Relaxed structures: I41/amd Sn(100) on R-3m PtCoO2(01-12)

2 cells of Sn(100) on 2 of PtCoO2(01-12), with [010] along [2-1-10]; the film is strained by −3.3% and −3.5% in the plane and +2.4% along its normal. The learned potential PET-MAD placed the film on the substrate, for up to three pairs of terminations. DFT then relaxed up to 6 Å on each side of the interface, with the rest of the substrate held and the rest of the film rigid, and the same atoms of each slab alone.

The interface (Co10O20Pt10Sn16), relaxed in r2SCAN+rVV10:
56
Lattice="5.6307 0 0 0 6.1582 0 0 0 34.56" pbc="T T F"
O 1.41 2.413 6.567
O 4.225 2.413 6.567
Pt 1.409 0.534 7.122
Pt 4.224 0.534 7.122
Co 0.003 3.49 7.078
Co 2.818 3.49 7.078
O 1.41 4.723 7.534
O 4.226 4.723 7.534
O 0.001 3.092 8.883
O 2.816 3.092 8.883
Pt 2.814 1.155 9.426
Pt 5.63 1.155 9.426
Co 1.408 4.237 9.382
Co 4.223 4.237 9.382
O 0 5.376 9.92
O 2.816 5.376 9.92
O 1.409 3.728 11.21
O 4.224 3.728 11.21
Pt 1.408 1.792 11.732
Pt 4.223 1.792 11.732
Co 0 4.871 11.732
Co 2.815 4.871 11.732
O 1.407 6.022 12.257
O 4.223 6.022 12.257
O 0 4.367 13.556
O 2.815 4.368 13.552
Pt 2.815 2.423 14.049
Pt -0.001 2.43 14.058
Co 1.415 5.52 14.092
Co 4.215 5.52 14.092
O -0.001 0.507 14.592
O 2.815 0.512 14.594
O 1.432 5.016 15.913
O 4.197 5.016 15.913
Pt 1.408 3.051 16.386
Pt 4.221 3.051 16.387
Co 5.63 6.147 16.425
Co 2.814 0.026 16.521
O 1.36 1.136 16.96
O 4.27 1.136 16.963
Sn 5.624 4.121 18.652
Sn 2.807 2.928 18.948
Sn 5.619 1.01 19.144
Sn 2.805 5.964 19.131
Sn 5.614 4.073 21.801
Sn 2.799 2.9 22.029
Sn 2.798 5.989 22.033
Sn 5.614 1.001 22.147
Sn 5.616 1.339 25.041
Sn 2.801 2.583 25.036
Sn 5.616 4.418 25.041
Sn 2.801 5.662 25.036
Sn 5.613 1.026 28.021
Sn 2.797 2.907 28.015
Sn 5.613 4.105 28.021
Sn 2.797 5.986 28.015

The strained slab of I41/amd Sn(100) alone (Sn16), relaxed in r2SCAN+rVV10:
16
Lattice="5.6307 0 0 0 6.1582 0 0 0 22.4" pbc="T T F"
Sn 5.607 0.983 6.772
Sn 2.791 2.83 6.759
Sn 5.607 4.062 6.77
Sn 2.791 5.909 6.764
Sn 5.608 1.163 9.701
Sn 2.793 2.648 9.691
Sn 5.608 4.242 9.7
Sn 2.793 5.727 9.694
Sn 5.611 1.282 12.701
Sn 2.796 2.526 12.696
Sn 5.611 4.361 12.701
Sn 2.796 5.606 12.696
Sn 5.608 0.969 15.681
Sn 2.792 2.85 15.675
Sn 5.608 4.048 15.681
Sn 2.792 5.929 15.675
